Relaxed structures from a DFT study of a C dangling bond (backed by three Si, a C adatom over a second-layer C) near the interface of nitrided SiO2 on the polar faces of 4H-SiC

They can include metastable forms and reference structures, such as a clean host or a free molecule. Learned potentials proposed many of the starting structures, and made any amorphous part.

A periodic cell (C83H2N13O62Si122, net moment 1 μB), relaxed in HSE06:
282
Lattice="11.0972 0 0 -0.4268 11.089 0 -0.4669 -0.38 26.8402" pbc="T T T"
C 7.991 0.701 0.562
C 2.033 2.061 0.731
C 3.289 7.291 0.705
C 0.205 7.944 0.694
C 10.132 2.939 0.821
C 6.338 6.517 0.765
C 1.216 5.059 0.886
N 8.375 8.787 0.912
N 5.407 9.566 0.893
N 10.546 10.97 0.921
N 5.009 1.377 0.95
N 7.097 3.608 0.996
N 4.196 4.284 0.998
N 9.249 5.823 1.032
N 2.452 10.249 0.965
Si 9.732 1.133 1.328
Si 5.028 7.854 1.304
Si 1.993 8.55 1.348
Si 10.048 9.287 1.315
Si 7.105 10.007 1.276
Si 1.58 0.324 1.378
Si 6.684 1.902 1.371
Si 3.762 2.589 1.385
Si 0.768 3.332 1.444
Si 2.948 5.517 1.444
Si 8.047 7.076 1.422
Si 4.141 10.758 1.386
Si 8.777 4.136 1.453
Si 5.844 4.778 1.456
Si -0.16 6.249 1.485
C 9.685 1.133 3.23
C 4.994 7.773 3.216
C 1.993 8.497 3.243
C 10.127 9.238 3.225
C 7.13 10.03 3.202
C 1.58 0.379 3.266
C 6.712 1.856 3.26
C 3.715 2.591 3.277
C 0.748 3.334 3.309
C 8.833 4.088 3.317
C 5.857 4.829 3.319
C 2.884 5.565 3.31
C -0.119 6.288 3.334
C 7.979 7.057 3.295
C 4.143 10.733 3.269
Si 6.278 0.141 3.892
Si 3.288 0.87 3.906
Si 0.301 1.605 3.898
Si 8.409 2.352 3.903
Si 5.428 3.09 3.912
Si 2.455 3.83 3.926
Si 10.549 4.561 3.935
Si 7.558 5.329 3.935
Si 4.584 6.064 3.919
Si 1.592 6.787 3.921
Si 9.69 7.538 3.918
Si 6.699 8.299 3.873
Si 3.71 9.006 3.877
Si 0.723 9.739 3.885
Si 8.839 10.487 3.858
C 6.277 0.138 5.791
C 3.291 0.874 5.797
C 0.301 1.607 5.788
C 8.413 2.351 5.794
C 5.433 3.094 5.798
C 2.449 3.835 5.807
C 10.55 4.569 5.812
C 7.558 5.325 5.813
C 4.581 6.064 5.803
C 1.589 6.791 5.808
C 9.689 7.538 5.802
C 6.696 8.283 5.779
C 3.711 9.004 5.782
C 0.728 9.737 5.781
C 8.837 10.48 5.763
Si 1.582 0.371 6.404
Si 9.691 1.11 6.4
Si 6.708 1.86 6.421
Si 3.728 2.6 6.417
Si 0.737 3.335 6.415
Si 8.834 4.084 6.412
Si 5.853 4.824 6.426
Si 2.877 5.564 6.421
Si -0.127 6.305 6.415
Si 7.979 7.051 6.423
Si 4.995 7.785 6.422
Si 2.009 8.514 6.427
Si 10.118 9.259 6.416
Si 7.13 9.999 6.411
Si 4.142 10.729 6.417
C 1.585 0.367 8.284
C 9.691 1.106 8.278
C 6.707 1.864 8.309
C 3.733 2.604 8.295
C 0.737 3.338 8.296
C 8.828 4.09 8.284
C 5.848 4.823 8.313
C 2.878 5.564 8.299
C -0.132 6.31 8.291
C 7.982 7.047 8.314
C 4.993 7.779 8.312
C 2.006 8.513 8.323
C 10.12 9.262 8.308
C 7.127 9.996 8.303
C 4.14 10.728 8.313
Si -0.116 -0.104 8.936
Si 7.987 0.631 8.934
Si 4.998 1.367 8.939
Si 2.035 2.08 8.891
Si 10.094 2.84 8.869
Si 7.131 3.594 8.936
Si 4.145 4.329 8.949
Si 1.164 5.097 8.893
Si 9.268 5.807 8.933
Si 6.272 6.548 8.944
Si 8.413 8.775 8.94
Si 5.421 9.497 8.947
Si 3.289 7.282 8.956
Si 0.293 8.024 8.951
Si 2.431 10.237 8.955
C 10.087 2.839 10.72
C -0.109 -0.094 10.839
C 7.988 0.636 10.829
C 4.993 1.367 10.832
C 2.044 2.071 10.754
C 7.138 3.6 10.828
C 1.165 5.108 10.756
C 9.271 5.804 10.832
C 6.275 6.547 10.838
C 8.414 8.783 10.831
C 5.414 9.486 10.845
C 4.148 4.331 10.854
C 3.28 7.274 10.859
C 0.279 8.021 10.857
C 2.423 10.232 10.864
Si 0.733 3.336 11.153
Si 9.708 1.145 11.435
Si 6.7 1.876 11.438
Si 8.863 4.068 11.434
Si 7.99 7.052 11.433
Si 1.59 0.395 11.503
Si 3.708 2.602 11.459
Si 5.865 4.825 11.476
Si 2.847 5.545 11.485
Si -0.122 6.282 11.485
Si 4.986 7.754 11.491
Si 1.985 8.497 11.484
Si 10.117 9.284 11.474
Si 7.119 10.003 11.452
Si 4.14 10.728 11.46
C 0.734 3.33 12.889
C 9.724 1.172 13.331
C 6.684 1.888 13.305
C 8.897 4.055 13.35
C 7.998 7.064 13.295
C 7.108 10.014 13.336
C 4.135 10.714 13.349
C 3.693 2.614 13.364
C 5.905 4.835 13.389
C 2.829 5.51 13.417
C -0.13 6.262 13.432
C 4.968 7.725 13.411
C 1.966 8.484 13.367
C 10.11 9.317 13.382
C 1.592 0.415 13.489
Si 6.254 0.166 13.942
Si 0.351 1.822 13.89
Si 8.406 2.362 13.922
Si 2.238 3.75 13.87
Si -0.392 4.408 13.884
Si 7.661 5.338 13.918
Si 3.682 8.984 13.925
Si 8.799 10.556 13.943
Si 3.334 0.892 14.002
Si 5.425 3.131 13.988
Si 9.675 7.589 13.953
Si 6.699 8.269 13.964
Si 4.554 5.966 14.052
Si 1.566 6.733 14.079
Si 0.718 9.74 14.066
C 0.736 3.326 15.117
H 6.713 8.265 15.444
O 7.954 5.462 15.529
O 3.482 8.934 15.546
O 3.642 0.973 15.622
O 8.386 2.195 15.559
O 8.546 10.744 15.575
N 6.299 0.418 15.682
N 5.373 3.109 15.747
O 4.547 5.673 15.689
N 9.504 7.78 15.664
N 0.738 9.42 15.807
N 1.632 6.788 15.854
Si 7.919 0.761 16.186
Si 5.055 1.472 16.287
Si 2.129 8.429 16.283
Si 8.989 6.323 16.425
Si 5.012 4.498 16.732
O 10.354 5.442 16.683
Si -0.612 8.768 16.694
Si 0.611 6.236 17.167
O 6.124 5.183 17.703
O 8.223 6.774 17.744
O 0.035 7.669 17.708
O 7.91 0.869 17.765
O 3.931 3.932 17.842
O 2.585 8.429 17.809
O 9.797 9.69 17.827
O 4.901 1.52 17.901
Si 6.88 6.349 18.52
O 1.153 5.65 18.602
O 5.963 7.672 18.7
O 0.268 0.663 18.843
Si 3.994 2.584 18.752
O 2.515 1.983 18.962
Si 10.014 10.47 19.22
Si 7.619 0.371 19.262
Si 2.459 8.855 19.345
O 6.018 10.337 19.306
O 2.057 10.418 19.368
Si 1.716 0.743 19.567
Si 5.527 8.839 19.735
O 8.562 10.807 19.765
O 7.445 5.804 19.924
Si 0.68 6.372 20.017
O 3.938 8.775 19.976
O 7.42 1.711 20.136
O 10.142 6.202 20.118
O 1.423 7.835 20.074
O 4.618 2.781 20.221
O -0.381 9.825 20.571
Si 8.807 5.502 20.745
O 8.924 3.875 20.848
O 6.206 8.47 21.145
O 1.424 0.871 21.169
Si 7.917 2.695 21.331
O 1.189 5.671 21.393
Si 5.127 2.605 21.74
Si 0.211 10.691 21.833
O 6.546 3.375 21.883
O 5.442 1.071 22.174
O 8.569 6.101 22.218
O 7.621 10.412 22.164
O 8.639 1.833 22.499
Si 6.617 9.206 22.503
O 10.53 0.068 22.778
O 3.995 3.117 22.756
O 1.26 9.928 22.805
Si 8.973 0.331 23.006
Si 1.294 5.779 22.996
O 5.342 9.817 23.275
O 7.348 8.143 23.427
O 1.844 4.368 23.523
Si 7.736 6.593 23.488
O 2.338 6.917 23.46
Si 5.293 0.238 23.552
O 6.402 5.698 23.687
O -0.09 6.108 23.753
O 3.734 0.212 23.887
Si 3.19 3.663 24.032
Si 2.037 10.363 24.164
O 8.62 0.016 24.572
O 4.583 7.316 24.685
O 6.146 0.871 24.796
O 4.197 4.684 24.778
Si 5.293 5.865 24.837
O 8.645 6.532 24.802
Si 2.989 7.524 24.797
O 2.557 9.055 24.931
O 1.518 0.143 25.136
O 2.647 2.546 25.07
Si 10.129 6.047 25.108
O -0.045 2.169 25.233
O 8.281 2.363 25.37
Si 7.608 0.865 25.525
O 9.979 4.471 25.491
Si 1.433 1.661 25.693
Si 9.74 2.912 25.844
O 2.545 6.718 26.142
O -0.298 7.139 26.142
O 6.104 5.876 26.226
H 0.788 4.685 26.637

A periodic cell (C83H2N13O62Si122, charge -1), relaxed in HSE06:
282
Lattice="11.0972 0 0 -0.4268 11.089 0 -0.4669 -0.38 26.8402" pbc="T T T"
C 7.992 0.705 0.561
C 2.035 2.066 0.73
C 3.29 7.294 0.701
C 0.206 7.948 0.69
C 10.134 2.943 0.82
C 6.338 6.521 0.762
N 5.011 1.382 0.948
C 1.218 5.063 0.883
N 8.377 8.791 0.909
N 5.409 9.57 0.891
N 10.548 10.974 0.919
N 7.099 3.612 0.993
N 4.198 4.288 0.995
N 9.25 5.827 1.028
N 2.454 10.254 0.963
Si 9.734 1.137 1.33
Si 5.029 7.858 1.304
Si 1.995 8.553 1.346
Si 10.049 9.291 1.316
Si 7.107 10.012 1.278
Si 1.582 0.329 1.38
Si 6.686 1.907 1.373
Si 3.765 2.593 1.387
Si 0.77 3.336 1.445
Si 2.949 5.521 1.445
Si 8.048 7.08 1.421
Si 4.143 10.762 1.387
Si 8.779 4.14 1.454
Si 5.846 4.782 1.457
Si -0.158 6.253 1.484
C 9.688 1.138 3.228
C 4.996 7.778 3.213
C 1.995 8.501 3.239
C 10.13 9.243 3.222
C 7.133 10.035 3.2
C 1.582 0.384 3.264
C 6.715 1.861 3.258
C 3.717 2.596 3.275
C 0.751 3.338 3.307
C 8.835 4.092 3.315
C 5.86 4.834 3.317
C 2.886 5.57 3.308
C -0.117 6.293 3.331
C 7.981 7.062 3.291
C 4.146 10.738 3.267
Si 6.28 0.145 3.896
Si 3.291 0.874 3.908
Si 0.304 1.609 3.9
Si 8.412 2.357 3.906
Si 5.431 3.094 3.914
Si 2.458 3.834 3.928
Si 10.552 4.566 3.937
Si 7.561 5.334 3.937
Si 4.587 6.069 3.921
Si 1.594 6.792 3.922
Si 9.692 7.543 3.919
Si 6.702 8.304 3.875
Si 3.713 9.01 3.879
Si 0.726 9.743 3.887
Si 8.842 10.491 3.861
C 6.28 0.143 5.79
C 3.294 0.878 5.795
C 0.304 1.612 5.785
C 8.417 2.356 5.792
C 5.437 3.099 5.796
C 2.452 3.84 5.804
C 10.554 4.574 5.809
C 7.562 5.331 5.81
C 4.585 6.069 5.8
C 1.592 6.797 5.805
C 9.692 7.544 5.799
C 6.699 8.289 5.777
C 3.715 9.009 5.779
C 0.731 9.742 5.778
C 8.84 10.485 5.761
Si 1.585 0.375 6.408
Si 9.695 1.115 6.404
Si 6.712 1.865 6.428
Si 3.732 2.605 6.42
Si 0.74 3.34 6.418
Si 8.838 4.09 6.415
Si 5.857 4.829 6.431
Si 2.881 5.569 6.423
Si -0.124 6.31 6.418
Si 7.983 7.057 6.427
Si 4.999 7.791 6.426
Si 2.012 8.52 6.431
Si 10.122 9.265 6.421
Si 7.133 10.005 6.417
Si 4.145 10.735 6.423
C 1.588 0.371 8.281
C 9.695 1.11 8.276
C 6.712 1.869 8.31
C 3.739 2.609 8.29
C 0.741 3.342 8.291
C 8.832 4.097 8.279
C 5.853 4.828 8.311
C 2.884 5.569 8.293
C -0.129 6.317 8.287
C 7.986 7.053 8.313
C 4.998 7.786 8.309
C 2.01 8.52 8.32
C 10.124 9.27 8.307
C 7.132 10.003 8.304
C 4.144 10.734 8.313
Si -0.111 -0.096 8.947
Si 7.994 0.638 8.944
Si 5.002 1.373 8.947
Si 2.041 2.084 8.895
Si 10.096 2.845 8.873
Si 7.138 3.6 8.943
Si 1.168 5.103 8.894
Si 9.273 5.811 8.938
Si 6.277 6.554 8.948
Si 8.418 8.781 8.946
Si 4.149 4.333 8.952
Si 3.293 7.287 8.959
Si 0.297 8.03 8.956
Si 5.425 9.503 8.952
Si 2.433 10.244 8.964
C 2.053 2.072 10.745
C 10.085 2.844 10.712
C 1.17 5.117 10.744
C -0.103 -0.086 10.845
C 7.998 0.644 10.834
C 4.998 1.374 10.834
C 7.146 3.606 10.829
C 4.153 4.335 10.848
C 9.276 5.81 10.829
C 6.28 6.553 10.835
C 8.421 8.79 10.832
C 5.42 9.493 10.845
C 3.285 7.28 10.853
C 0.284 8.028 10.853
C 2.426 10.24 10.867
Si 0.736 3.339 11.143
Si 6.707 1.882 11.445
Si 7.997 7.056 11.435
Si 1.591 0.41 11.528
Si 9.721 1.159 11.46
Si 3.707 2.61 11.472
Si 8.875 4.074 11.454
Si 5.868 4.827 11.477
Si 2.851 5.546 11.488
Si -0.116 6.284 11.492
Si 4.99 7.759 11.492
Si 1.989 8.503 11.486
Si 10.126 9.292 11.483
Si 7.127 10.011 11.458
Si 4.143 10.734 11.467
C 0.737 3.331 12.858
C 6.691 1.895 13.309
C 8.004 7.068 13.292
C 7.119 10.021 13.339
C 9.741 1.19 13.35
C 3.692 2.623 13.365
C 8.912 4.068 13.362
C 5.906 4.837 13.382
C 2.838 5.513 13.396
C -0.125 6.269 13.417
C 4.977 7.729 13.405
C 1.972 8.489 13.362
C 10.118 9.324 13.388
C 4.141 10.717 13.353
C 1.593 0.429 13.505
Si 6.26 0.172 13.941
Si 8.42 2.375 13.93
Si 2.19 3.756 13.912
Si -0.33 4.388 13.932
Si 7.663 5.339 13.914
Si 9.688 7.587 13.948
Si 3.685 8.982 13.924
Si 8.815 10.575 13.949
Si 3.334 0.903 14.003
Si 0.387 1.909 13.977
Si 5.418 3.133 13.981
Si 4.549 5.965 14.04
Si 6.707 8.274 13.96
Si 1.571 6.72 14.059
Si 0.73 9.748 14.073
C 0.805 3.441 15.325
H 6.715 8.271 15.439
O 7.894 5.488 15.531
O 3.485 8.896 15.543
O 3.648 0.964 15.623
O 8.377 2.204 15.568
O 8.551 10.748 15.584
N 6.303 0.419 15.683
N 5.372 3.109 15.745
O 4.546 5.674 15.681
N 9.499 7.775 15.659
N 1.631 6.743 15.83
N 0.752 9.387 15.811
Si 7.924 0.766 16.183
Si 5.056 1.472 16.279
Si 2.13 8.373 16.276
Si 8.944 6.336 16.423
Si 4.995 4.494 16.722
O 10.265 5.423 16.709
Si -0.58 8.71 16.696
Si 0.602 6.111 17.118
O 6.1 5.179 17.708
O 8.168 6.821 17.731
O 0.072 7.587 17.675
O 7.908 0.86 17.766
O 3.924 3.927 17.842
O 2.615 8.383 17.8
O 9.84 9.626 17.847
O 4.9 1.514 17.896
Si 6.847 6.354 18.513
O 1.137 5.581 18.593
Si 3.978 2.573 18.733
O 5.91 7.66 18.72
O 0.226 0.652 18.87
O 2.506 1.957 18.955
Si 10.004 10.431 19.225
Si 7.61 0.344 19.25
Si 2.438 8.829 19.32
O 5.988 10.333 19.304
O 2.005 10.386 19.322
Si 1.695 0.723 19.547
Si 5.49 8.84 19.741
O 8.535 10.738 19.748
O 7.43 5.805 19.914
Si 0.666 6.343 19.975
O 1.406 7.807 20.05
O 3.902 8.791 19.998
O 7.426 1.677 20.143
O 10.126 6.189 20.101
O 4.599 2.763 20.213
O -0.398 9.804 20.593
Si 8.793 5.494 20.723
O 8.907 3.866 20.835
O 1.44 0.843 21.16
O 6.18 8.479 21.151
Si 7.909 2.682 21.321
O 1.169 5.663 21.376
Si 5.115 2.591 21.724
Si 0.209 10.681 21.832
O 6.534 3.359 21.869
O 5.431 1.06 22.173
O 8.562 6.085 22.205
O 7.626 10.408 22.17
O 8.634 1.834 22.502
Si 6.615 9.206 22.503
O 10.535 0.081 22.78
O 3.991 3.108 22.751
O 1.252 9.921 22.817
Si 8.976 0.334 23.006
Si 1.285 5.777 22.974
O 5.352 9.818 23.296
O 7.348 8.134 23.416
O 1.841 4.369 23.51
Si 7.735 6.583 23.474
O 2.33 6.914 23.45
Si 5.292 0.237 23.557
O 6.401 5.691 23.683
O -0.091 6.106 23.747
O 3.734 0.204 23.898
Si 3.185 3.662 24.021
Si 2.034 10.358 24.17
O 8.622 0.021 24.574
O 4.577 7.311 24.67
O 6.146 0.881 24.796
O 4.194 4.681 24.769
Si 5.289 5.862 24.83
O 8.644 6.525 24.791
Si 2.982 7.517 24.789
O 2.551 9.047 24.934
O 1.518 0.142 25.142
O 2.641 2.548 25.063
Si 10.129 6.048 25.102
O -0.047 2.168 25.233
O 8.282 2.368 25.37
Si 7.608 0.87 25.525
O 9.983 4.472 25.489
Si 1.432 1.662 25.693
Si 9.741 2.915 25.845
O 2.548 6.711 26.138
O -0.301 7.143 26.136
O 6.097 5.88 26.221
H 0.791 4.689 26.635
